Relaxed structures from a DFT study of these cases:
- an O vacancy with added H near the interface of amorphous Al2O3 on amorphous InGaZnO4
- an O vacancy near the interface of amorphous Al2O3 on amorphous InGaZnO4

They can include metastable forms and reference structures, such as a clean host or a free molecule. Learned potentials proposed many of the starting structures, and made any amorphous part.

A periodic cell (Al52Ga20HIn20O157Zn20, charge +2, net moment 1 μB), relaxed in r2SCAN:
270
Lattice="11 0 0 0 11 0 0 0 25.6374" pbc="T T T"
O 7.575 9.489 0.221
O 0.276 9.92 0.239
Ga 8.294 3.762 0.315
In 2.576 3.952 0.499
O 5.684 7.189 0.628
Zn 6.96 0.262 0.698
Zn 3.551 0.541 0.676
In 9.41 9.094 1.049
Ga 5.691 5.309 1.07
O 8.961 5.342 1.089
In 3.569 7.518 1.084
O 1.39 7.725 1.139
O 5.861 3.242 1.173
In 10.946 6.149 1.168
O 3.838 5.388 1.332
O 3.094 2.202 1.649
O 9.087 2.673 1.609
Zn 10.991 2.902 1.643
O 3.327 9.83 1.614
O 0.409 0.976 1.742
Zn 1.451 9.647 1.847
O 0.927 4.486 2.187
O 5.815 0.295 2.364
O 8.77 10.621 2.448
O 9.633 7.557 2.537
Ga 5.769 2.13 2.567
O 6.383 5.581 2.859
Zn 8.434 5.832 2.94
Ga 10.345 0.32 3.072
O 4.277 7.716 3.099
Ga 2.831 2.031 3.443
Zn 8.829 2.901 3.499
O 0.377 9.746 3.502
In 4.245 9.899 3.507
O 1.022 6.728 3.735
O 7.133 2.116 3.824
O 4.58 2.706 3.892
Zn 4.962 4.716 3.946
Ga 1.326 4.887 3.98
Ga 10.708 8.001 3.982
In 7.343 10.934 4.112
O 2.898 0.389 4.222
O 9.342 4.569 4.257
Zn 2.842 7.144 4.268
In 6.007 7.341 4.292
O 1.626 3.026 4.361
O 10.086 1.483 4.478
O 5.988 9.411 4.502
O 3.193 5.217 4.583
O 7.91 6.924 4.981
Zn 1.56 10.205 5.047
O 2.922 8.849 5.146
Ga 5.736 2.455 5.48
O 6.154 4.273 5.519
O 8.73 10.059 5.452
Zn 0.117 2.954 5.636
O 10.636 8.155 5.791
O 0.84 4.908 5.925
In 8.241 5.02 5.937
O 6.629 0.943 5.962
O 5.073 6.855 6.158
In 9.729 0.546 6.44
In 2.797 4.069 6.388
O 4.167 2.362 6.59
In 8.623 8.248 6.561
Zn 0.26 6.544 6.721
O 0.776 10.758 6.748
In 3.857 8.308 6.932
Zn 2.773 0.941 7.033
O 9.744 2.616 7.04
O 1.513 2.507 7.15
O 4.152 10.416 7.311
Zn 5.635 5.395 7.37
O 9.364 6.335 7.371
O 1.715 7.686 7.629
In 6.336 10.848 7.663
O 7.411 4.44 7.782
O 7.04 8.852 7.822
Ga 0.786 9.294 7.895
O 8.431 0.433 8.139
O 3.994 4.525 8.069
In 8.07 2.567 8.478
Ga 4.393 2.712 8.55
O 6.064 1.884 8.666
In 0.243 3.052 8.724
O 10.113 9.095 8.703
Zn 8.506 5.558 8.994
O 4.168 8.339 9.048
O 3.289 1.188 9.105
Ga 3.846 10.248 9.21
O 5.952 6.103 9.317
O 1.933 9.798 9.344
O 9.445 3.858 9.59
Zn 2.259 7.595 9.571
In 6.279 8.159 9.637
O 10.853 1.272 9.808
O 5.646 10.4 9.874
O 1.65 3.922 9.98
In 9.329 10.896 9.965
Zn 1.594 0.55 10.072
O 8.326 7.072 10.247
Ga 9.984 7.929 10.195
Ga 4.688 5.246 10.322
O 4.497 3.391 10.403
O 0.497 6.96 10.413
Zn 6.104 1.306 10.564
O 8.059 1.513 10.604
O 3.225 6.391 10.759
Ga 2.81 3.005 11.154
O 9.748 9.394 11.376
In 9.343 2.851 11.526
In 1.161 5.339 11.575
O 2.158 1.382 11.698
Zn 7.486 6.248 11.9
Ga 4.225 7.499 11.944
O 5.917 8.385 11.928
O 3.392 9.308 11.851
O 5.438 5.794 12.079
O 5.218 1.2 12.235
O 0.04 3.61 12.272
O 8.166 4.476 12.337
Zn 5.042 10.296 12.309
O 2.739 4.208 12.539
O 10.02 1.144 12.919
Ga 0.914 1.262 13.026
O 8.319 7.693 13.24
Ga 9.795 8.903 13.165
Ga 2.266 9.108 13.309
Zn 4.128 5.083 13.426
O 0.559 8.244 13.444
O 3.321 7.238 13.504
Ga 5.295 2.331 13.63
O 0.518 5.605 13.637
Ga 6.702 8.398 13.742
O 1.503 10.742 13.907
Al 8.083 4.228 14.03
O 6.237 10.145 13.995
Al 0.184 3.942 14.056
O 7.156 2.702 14.189
O 1.071 2.457 14.37
Al 0.638 6.954 14.677
O 9.544 9.848 14.712
O 9.546 3.677 14.816
In 9.526 0.924 14.931
O 7.469 5.574 14.977
O 3.14 9.213 15.046
H 7.136 2.435 15.127
O 5.759 7.593 15.226
O 5.181 1.47 15.345
O 4.173 5.656 15.34
Al 3.671 7.502 15.317
Al 2.005 10.437 15.638
Al 6.125 10.952 15.552
O 2.012 6.748 15.72
O 10.236 7.194 15.704
O 3.09 3.414 15.866
Al 5.855 5.745 15.85
O 7.761 0.434 16.095
Al 1.468 2.499 16.119
O 0.695 4.247 16.077
Al 2.451 5.046 16.127
Al 8.626 6.511 16.101
Al 9.911 8.921 16.234
O 2.318 0.985 16.334
O 8.207 8.258 16.374
O 0.56 9.654 16.376
O 10.61 1.846 16.521
Al 4.571 2.749 16.486
O 5.812 4.065 16.649
Al 9.886 3.561 16.682
O 5.551 9.774 16.742
Al 6.539 8.257 16.916
O 8.935 5.092 17.126
O 8.102 2.765 17.201
O 6.716 6.383 17.329
O 3.997 7.653 17.283
Al 7.316 4.274 17.6
O 2.793 10.146 17.709
Al 7.878 1.117 17.755
O 2.552 5.21 17.884
Al 4.258 9.303 17.862
O 4.314 1.959 17.998
O 1.57 2.577 18.076
Al 1.071 9.573 18.087
Al 2.661 1.032 18.19
Al 2.783 6.874 18.368
O 10.186 9.065 18.437
O 10.32 3.485 18.501
O 6.484 0.501 18.634
Al 10.898 1.765 18.646
O 1.398 7.924 18.554
O 9.332 0.753 18.685
Al 1.186 4.291 18.68
O 6.739 8.489 18.691
O 0.899 0.194 18.818
O 0.122 5.716 18.853
Al 7.219 6.776 19.137
Al 9.468 5.02 19.229
Al 10.721 7.403 19.243
O 7.489 4.716 19.298
O 8.959 6.817 19.273
Al 5.135 1.486 19.522
O 4.576 9.32 19.643
Al 9.492 10.256 19.619
Al 6.393 9.945 19.816
O 3.353 0.849 19.919
O 3.483 6.729 19.979
O 5.968 6.364 20.325
O 0.451 1.906 20.438
O 1.878 4.242 20.372
O 6.02 2.784 20.463
O 8.018 10.143 20.495
Al 0.99 0.188 20.713
Al 6.162 4.603 20.799
Al 4.875 7.739 20.776
O 2.057 9.73 20.818
O 5.602 0.328 20.892
O 9.78 4.708 20.947
O 0.117 7.457 20.972
O 10.464 10.339 21.045
Al 3.756 10.409 20.982
Al 2.963 5.464 21.091
Al 1.29 2.985 21.496
O 6.24 8.751 21.451
O 4.391 4.548 21.633
Al 6.626 1.647 21.841
Al 0.067 5.781 21.828
Al 1.66 8.17 21.771
O 3.634 8.302 22.002
Al 7.611 9.611 22.143
O 1.839 6.295 22.169
O 8.284 2.343 22.26
O 7.199 4.857 22.297
Al 8.883 4.199 22.407
O 1.01 0.46 22.515
O 2.69 2.453 22.506
O 0.439 3.982 22.646
O 3.876 10.936 22.768
Al 4.149 3.353 22.925
Al 10.614 10.238 22.859
O 7.004 0.097 23.011
O 9.08 9.078 22.988
O 5.616 2.381 23.133
O 9.788 5.946 23.089
Al 2.472 0.85 23.31
O 0.771 8.855 23.267
O 5.03 6.462 23.526
Al 4.15 7.931 23.637
Al 6.577 5.771 23.699
Al 9.281 7.464 23.772
Al 5.362 10.846 23.755
Al 8.724 1.732 23.885
O 10.017 0.537 24.177
O 9.321 3.552 24.215
O 7.579 7.175 24.191
O 5.369 9.136 24.247
Al 0.106 3.944 24.346
O 4.066 3.482 24.688
O 2.833 8.055 24.768
O 2.147 0.532 24.967
Al 5.722 2.653 25.027
Al 1.047 8.4 25.014
O 6.687 4.617 25.084
O 5.207 0.819 25.246
O 7.512 1.961 25.185
O 1.002 5.162 25.22
O 10.272 7.668 25.232
Al 6.562 8.235 25.202
O 0.596 2.584 25.351
Al 0.446 0.75 25.507

A periodic cell (Al52Ga20HIn20O157Zn20, net moment 1 μB), relaxed in r2SCAN:
270
Lattice="11 0 0 0 11 0 0 0 25.6374" pbc="T T T"
O 7.58 9.485 0.208
O 0.292 9.92 0.216
Ga 8.294 3.763 0.306
In 2.567 3.954 0.484
O 5.691 7.178 0.618
Zn 6.984 0.265 0.708
Zn 3.567 0.548 0.693
In 9.419 9.098 1.041
Ga 5.687 5.298 1.067
O 8.954 5.345 1.076
In 3.573 7.517 1.081
O 1.391 7.724 1.128
O 5.85 3.239 1.161
In 10.943 6.151 1.179
O 3.833 5.389 1.302
O 3.088 2.216 1.637
O 9.088 2.677 1.593
Zn 10.99 2.901 1.64
O 3.338 9.816 1.588
O 0.405 0.975 1.726
Zn 1.46 9.651 1.839
O 0.931 4.483 2.171
O 5.808 0.3 2.342
O 8.767 10.635 2.411
O 9.633 7.558 2.525
Ga 5.776 2.134 2.564
O 6.382 5.565 2.847
Zn 8.43 5.834 2.942
Ga 10.343 0.317 3.062
O 4.281 7.705 3.086
Ga 2.826 2.042 3.433
Zn 8.838 2.902 3.494
O 0.375 9.744 3.481
In 4.25 9.891 3.492
O 1.028 6.732 3.697
O 7.147 2.111 3.802
O 4.577 2.704 3.882
Zn 4.968 4.716 3.96
Ga 1.322 4.891 3.968
Ga 10.711 7.998 3.973
In 7.347 10.937 4.105
O 2.884 0.378 4.154
O 9.355 4.574 4.239
O 1.61 3.026 4.346
Zn 2.848 7.14 4.271
In 6.013 7.333 4.291
O 10.088 1.49 4.454
O 6.002 9.401 4.464
O 3.19 5.212 4.565
O 7.92 6.912 4.97
Zn 1.57 10.212 5.03
O 2.933 8.857 5.122
O 8.749 10.067 5.424
Ga 5.701 2.451 5.489
O 6.157 4.257 5.511
Zn 0.103 2.979 5.635
O 10.644 8.154 5.777
O 6.563 0.913 5.92
O 0.836 4.93 5.9
In 8.258 5.007 5.939
O 5.054 6.853 6.141
In 9.741 0.561 6.429
In 2.779 4.089 6.394
O 4.128 2.366 6.584
In 8.631 8.257 6.558
Zn 0.263 6.554 6.737
O 0.797 10.775 6.731
In 3.856 8.322 6.929
O 9.707 2.65 7.004
Zn 2.72 0.957 7.068
O 1.48 2.535 7.146
O 4.114 10.436 7.309
Zn 5.634 5.421 7.377
O 9.372 6.333 7.374
O 1.727 7.702 7.612
In 6.316 10.85 7.652
O 7.392 4.461 7.779
O 7.019 8.849 7.794
Ga 0.788 9.309 7.881
O 8.408 0.443 8.095
O 3.99 4.541 8.053
In 8.053 2.575 8.459
Ga 4.385 2.733 8.54
O 6.046 1.888 8.631
O 10.097 9.082 8.645
In 0.225 3.064 8.746
Zn 8.496 5.558 8.997
O 4.169 8.361 9.048
O 3.274 1.216 9.132
Ga 3.836 10.268 9.211
O 5.936 6.126 9.31
O 1.922 9.804 9.347
O 9.411 3.847 9.587
Zn 2.267 7.64 9.566
In 6.289 8.179 9.642
O 10.849 1.232 9.717
O 1.702 3.895 9.949
O 5.636 10.423 9.855
In 9.301 10.894 9.925
Zn 1.57 0.544 10.112
Ga 9.982 7.919 10.143
Ga 4.696 5.268 10.344
O 8.323 7.07 10.25
O 4.541 3.402 10.388
O 0.509 6.973 10.375
Zn 6.081 1.316 10.548
O 8.037 1.504 10.575
O 3.222 6.426 10.759
Ga 2.856 2.972 11.139
O 9.769 9.386 11.325
In 9.254 2.86 11.55
In 1.254 5.366 11.51
O 2.14 1.389 11.725
Zn 7.5 6.252 11.934
O 3.391 9.343 11.871
Ga 4.234 7.527 11.964
O 5.91 8.457 11.965
O 10.964 3.748 12.135
O 5.427 5.872 12.069
O 5.268 1.216 12.267
Zn 5.051 10.326 12.336
O 8.104 4.48 12.378
O 2.798 4.218 12.471
O 10.078 1.238 12.891
Ga 0.938 1.275 13.102
Ga 9.796 8.895 13.099
O 8.309 7.688 13.241
Ga 2.274 9.128 13.33
Zn 4.146 5.077 13.432
O 0.565 8.252 13.435
O 3.315 7.275 13.523
O 0.727 5.587 13.65
Ga 5.809 2.162 13.705
H 5.306 3.681 13.745
Ga 6.702 8.421 13.762
Al 0.146 3.98 13.867
O 7.626 2.373 14.044
O 1.495 10.749 13.95
Al 8.067 4.096 14.066
O 6.266 10.171 14.061
O 1.104 2.606 14.339
O 9.494 9.916 14.579
Al 0.685 6.953 14.659
In 9.248 1.053 14.828
O 9.642 3.923 14.829
O 7.423 5.482 14.995
O 3.101 9.209 15.089
O 5.758 7.59 15.235
Al 3.662 7.503 15.339
O 5.281 1.46 15.381
O 4.156 5.664 15.353
O 10.213 7.192 15.582
Al 6.166 10.936 15.646
Al 1.95 10.42 15.688
O 2.004 6.753 15.773
O 3.085 3.4 15.888
Al 5.836 5.724 15.874
Al 8.639 6.457 16.027
Al 9.847 8.942 16.029
Al 1.419 2.511 16.119
O 7.811 0.265 16.23
Al 2.478 5.041 16.163
O 2.262 0.987 16.331
O 8.206 8.216 16.337
O 10.552 1.876 16.392
O 0.738 4.255 16.405
O 0.466 9.635 16.395
Al 4.58 2.726 16.471
Al 9.91 3.578 16.687
O 5.785 4.061 16.693
O 5.528 9.752 16.783
Al 6.539 8.239 16.931
O 8.108 2.747 17.207
O 8.92 5.102 17.15
O 3.991 7.656 17.296
O 6.677 6.389 17.35
Al 7.313 4.242 17.599
O 2.728 10.13 17.693
Al 7.908 1.11 17.789
O 2.627 5.214 17.92
Al 4.209 9.306 17.863
O 4.295 1.911 17.979
O 1.539 2.523 18.125
Al 0.981 9.552 18.116
Al 2.627 1.016 18.19
Al 2.778 6.883 18.374
O 10.286 3.464 18.532
Al 1.154 4.306 18.535
O 1.389 7.916 18.571
O 10.2 9.061 18.599
O 6.49 0.506 18.658
Al 10.898 1.776 18.74
O 6.776 8.495 18.703
O 9.344 0.777 18.755
O 0.1 5.722 18.841
O 0.877 0.179 18.864
Al 7.215 6.768 19.134
Al 9.461 5.008 19.237
O 7.471 4.693 19.302
O 8.944 6.793 19.333
Al 10.7 7.399 19.278
Al 5.118 1.466 19.513
O 4.574 9.316 19.637
Al 9.492 10.274 19.682
Al 6.397 9.944 19.811
O 3.343 0.823 19.921
O 3.479 6.755 19.988
O 1.846 4.259 20.32
O 5.961 6.359 20.322
O 0.442 1.888 20.507
O 6 2.768 20.459
O 8.004 10.17 20.529
Al 0.988 0.171 20.756
Al 6.156 4.593 20.775
Al 4.875 7.735 20.774
O 2.049 9.713 20.839
O 5.585 0.315 20.901
O 9.783 4.684 20.959
Al 2.95 5.453 21.048
O 0.117 7.43 21.002
Al 3.753 10.389 20.994
O 10.448 10.359 21.113
Al 1.31 3.017 21.468
O 6.241 8.741 21.456
O 4.38 4.542 21.604
Al 6.61 1.633 21.832
Al 0.08 5.756 21.835
Al 1.662 8.15 21.778
O 3.647 8.319 22.005
O 1.863 6.284 22.168
Al 7.604 9.605 22.158
O 8.27 2.33 22.252
O 7.188 4.848 22.285
Al 8.864 4.184 22.397
O 2.698 2.449 22.482
O 1.029 0.422 22.563
O 0.481 3.998 22.648
O 3.879 10.934 22.781
Al 4.149 3.358 22.906
Al 10.616 10.226 22.9
O 6.998 0.093 23.023
O 9.07 9.068 23.009
O 5.615 2.386 23.124
O 9.795 5.928 23.098
Al 2.487 0.862 23.322
O 0.765 8.825 23.275
O 5.028 6.45 23.513
Al 4.155 7.922 23.633
Al 6.574 5.762 23.689
Al 9.286 7.449 23.774
Al 5.361 10.836 23.766
Al 8.715 1.724 23.877
O 10.008 0.536 24.189
O 9.321 3.543 24.191
O 7.579 7.16 24.184
O 5.374 9.124 24.248
Al 0.101 3.957 24.335
O 4.059 3.482 24.67
O 2.838 8.043 24.76
O 2.166 0.562 24.983
Al 5.718 2.652 25.017
Al 1.052 8.384 25.015
O 6.685 4.605 25.068
O 5.209 0.821 25.242
O 7.511 1.961 25.178
O 0.991 5.175 25.214
O 10.269 7.663 25.235
Al 6.571 8.225 25.2
O 0.591 2.594 25.337
Al 0.455 0.757 25.502

A periodic cell (Al52Ga20HIn20O157Zn20, charge +3), relaxed in r2SCAN:
270
Lattice="11 0 0 0 11 0 0 0 25.6374" pbc="T T T"
O 7.572 9.488 0.216
O 0.278 9.918 0.236
Ga 8.308 3.751 0.311
In 2.587 3.941 0.512
O 5.675 7.183 0.62
Zn 6.999 0.266 0.741
Zn 3.577 0.532 0.693
In 9.407 9.096 1.031
Ga 5.7 5.303 1.06
O 8.969 5.335 1.073
In 3.574 7.506 1.104
O 5.872 3.248 1.167
In 10.948 6.147 1.164
O 1.397 7.725 1.155
O 3.848 5.372 1.364
O 9.102 2.671 1.616
Zn 0.003 2.907 1.65
O 0.416 0.976 1.745
O 3.116 2.182 1.686
O 3.29 9.882 1.709
Zn 1.42 9.644 1.853
O 0.933 4.495 2.18
O 5.788 0.303 2.392
O 8.716 10.656 2.4
O 9.594 7.561 2.521
Ga 5.719 2.143 2.555
O 6.38 5.605 2.853
Zn 8.414 5.834 2.906
Ga 10.292 0.349 3.034
O 4.269 7.729 3.113
Ga 2.82 2.045 3.475
Zn 8.809 2.935 3.493
O 0.301 9.751 3.476
In 4.191 9.919 3.586
O 0.971 6.727 3.737
O 7.1 2.163 3.804
O 4.562 2.743 3.896
Zn 4.927 4.757 3.912
Ga 1.284 4.891 3.984
Ga 10.648 7.995 3.975
In 7.304 10.954 4.091
O 9.334 4.605 4.244
Zn 2.801 7.143 4.225
O 1.571 3.032 4.326
In 6.002 7.367 4.299
O 2.878 0.472 4.456
O 10.037 1.496 4.453
O 3.159 5.226 4.584
O 5.942 9.444 4.558
O 7.9 6.969 4.997
Zn 1.435 10.158 5.029
O 2.848 8.857 5.11
Ga 5.793 2.524 5.437
O 8.683 10.056 5.42
O 6.158 4.347 5.495
Zn 0.124 2.928 5.633
O 10.622 8.167 5.787
O 0.822 4.907 5.945
In 8.243 5.065 5.928
O 6.686 1.013 5.952
O 5.037 6.867 6.149
In 9.666 0.557 6.399
In 2.788 4.122 6.411
Zn 2.871 0.969 6.611
O 4.22 2.44 6.556
In 8.615 8.274 6.574
Zn 0.241 6.55 6.725
O 0.664 10.756 6.701
In 3.787 8.296 6.894
O 9.764 2.613 7.036
O 1.564 2.477 7.097
O 4.155 10.45 7.182
Zn 5.624 5.397 7.339
O 9.348 6.36 7.384
O 1.684 7.701 7.619
In 6.333 10.879 7.607
O 7.408 4.452 7.772
O 7.022 8.899 7.816
Ga 0.72 9.302 7.84
O 8.415 0.451 8.135
O 3.989 4.537 8.107
In 8.076 2.583 8.452
Ga 4.367 2.697 8.512
O 6.06 1.889 8.621
In 0.27 3.019 8.682
O 10.06 9.083 8.68
Zn 8.502 5.557 9.001
O 4.119 8.398 8.995
Ga 3.769 10.326 9.03
O 3.297 1.214 9.117
O 5.91 6.13 9.274
O 1.884 9.845 9.251
O 9.464 3.855 9.563
Zn 2.217 7.683 9.6
In 6.224 8.164 9.573
O 10.813 1.298 9.849
O 5.546 10.427 9.851
Zn 1.571 0.583 10.025
O 1.683 3.857 9.962
In 9.303 10.893 9.951
Ga 9.948 7.914 10.174
Ga 4.65 5.244 10.265
O 8.277 7.07 10.261
O 4.555 3.366 10.399
O 0.467 6.946 10.39
Zn 6.073 1.444 10.529
O 8.026 1.51 10.627
O 3.194 6.39 10.721
Ga 2.864 2.956 11.15
O 9.725 9.386 11.349
In 9.371 2.836 11.487
In 1.172 5.3 11.518
O 2.183 1.335 11.689
O 3.159 9.204 11.738
Zn 4.737 10.304 11.744
Ga 4.179 7.504 11.929
O 5.412 5.881 12.036
Zn 7.462 6.261 11.954
O 5.766 8.586 12.045
O 5.18 1.107 12.205
O 0.058 3.584 12.256
O 8.135 4.442 12.318
O 2.776 4.183 12.506
O 10.023 1.136 12.93
Ga 0.922 1.261 13.008
Ga 9.75 8.895 13.135
O 8.195 7.784 13.226
Ga 2.194 9.115 13.31
Zn 3.997 5.25 13.387
O 0.516 8.232 13.415
O 3.295 7.233 13.502
O 0.555 5.584 13.595
Ga 5.923 1.172 13.795
Ga 6.619 8.59 13.771
O 1.477 10.746 13.934
Al 0.192 3.932 14.04
Al 8.071 4.159 14.003
O 7.198 2.562 14.231
O 6.44 10.402 14.298
O 1.065 2.441 14.369
Al 0.645 6.935 14.634
O 9.523 9.834 14.68
O 9.552 3.683 14.803
O 7.463 5.537 14.932
In 9.639 0.891 14.971
O 3.12 9.203 15.024
H 7.166 2.486 15.21
O 5.754 7.637 15.217
O 4.181 5.661 15.313
Al 3.656 7.505 15.33
O 5.332 1.373 15.553
O 10.231 7.198 15.632
O 2.002 6.732 15.702
Al 2.013 10.43 15.669
O 3.115 3.408 15.838
Al 5.861 5.735 15.807
Al 8.647 6.492 16.026
Al 1.488 2.499 16.116
O 0.708 4.245 16.056
Al 2.455 5.035 16.12
Al 6.308 10.949 16.057
Al 9.887 8.917 16.19
O 8.003 0.348 16.314
O 2.343 0.989 16.337
O 8.204 8.216 16.386
O 0.523 9.675 16.384
O 10.64 1.86 16.549
Al 4.593 2.752 16.482
O 5.842 4.052 16.591
Al 9.912 3.58 16.679
O 5.539 9.653 16.869
Al 6.546 8.164 16.974
O 8.958 5.118 17.097
O 8.123 2.803 17.194
O 6.689 6.33 17.326
O 3.96 7.605 17.289
Al 7.327 4.324 17.576
O 2.776 10.125 17.679
Al 7.995 1.2 17.875
O 2.56 5.188 17.876
Al 4.197 9.23 17.915
O 4.311 1.998 18.012
O 1.593 2.583 18.086
Al 1.042 9.576 18.098
Al 2.676 1.034 18.196
Al 2.759 6.841 18.392
O 6.495 0.517 18.528
O 10.347 3.502 18.504
O 10.199 9.081 18.493
O 1.402 7.93 18.562
Al 10.95 1.79 18.694
Al 1.21 4.29 18.702
O 6.779 8.424 18.737
O 0.928 0.201 18.836
O 9.389 0.831 18.838
O 0.156 5.723 18.878
Al 7.249 6.727 19.187
O 7.512 4.72 19.29
Al 9.502 5.017 19.252
O 8.987 6.8 19.309
Al 10.732 7.409 19.274
Al 5.153 1.48 19.506
O 4.585 9.281 19.662
Al 9.518 10.27 19.666
Al 6.407 9.885 19.828
O 3.393 0.818 19.906
O 3.489 6.714 19.992
O 1.906 4.239 20.387
O 5.974 6.332 20.352
O 0.502 1.909 20.468
O 6.05 2.767 20.458
O 8.025 10.14 20.497
Al 1.011 0.183 20.742
O 5.65 0.309 20.846
Al 6.167 4.578 20.819
Al 4.888 7.709 20.806
O 2.074 9.725 20.832
O 9.809 4.687 20.965
O 0.136 7.452 20.999
Al 3.775 10.39 20.99
Al 2.983 5.457 21.118
O 10.484 10.341 21.086
Al 1.327 2.99 21.523
O 6.259 8.734 21.458
O 4.409 4.527 21.646
Al 6.648 1.629 21.842
Al 1.677 8.165 21.789
Al 0.09 5.773 21.852
O 3.647 8.299 22.017
O 1.862 6.293 22.193
Al 7.628 9.603 22.152
O 8.302 2.332 22.267
O 7.215 4.842 22.303
Al 8.898 4.189 22.418
O 1.039 0.448 22.544
O 2.718 2.439 22.522
O 0.478 3.99 22.664
O 3.915 10.939 22.764
Al 4.169 3.34 22.942
Al 10.636 10.233 22.89
O 7.014 0.087 23.008
O 9.095 9.073 23.003
O 5.634 2.366 23.136
O 9.798 5.934 23.1
Al 2.505 0.837 23.327
O 0.793 8.848 23.284
O 5.043 6.458 23.512
Al 6.59 5.766 23.697
Al 4.16 7.926 23.652
Al 9.292 7.454 23.779
Al 5.385 10.842 23.774
Al 8.745 1.729 23.892
O 10.037 0.538 24.193
O 9.348 3.54 24.219
O 7.588 7.17 24.195
O 5.377 9.131 24.253
Al 0.131 3.946 24.357
O 4.082 3.471 24.703
O 2.853 8.061 24.797
O 2.176 0.519 24.985
Al 5.743 2.644 25.03
Al 1.061 8.394 25.025
O 6.699 4.612 25.08
O 7.531 1.958 25.192
O 1.023 5.17 25.225
O 10.285 7.662 25.237
Al 6.567 8.228 25.203
O 5.23 0.812 25.267
O 0.636 2.588 25.362
Al 0.47 0.752 25.511
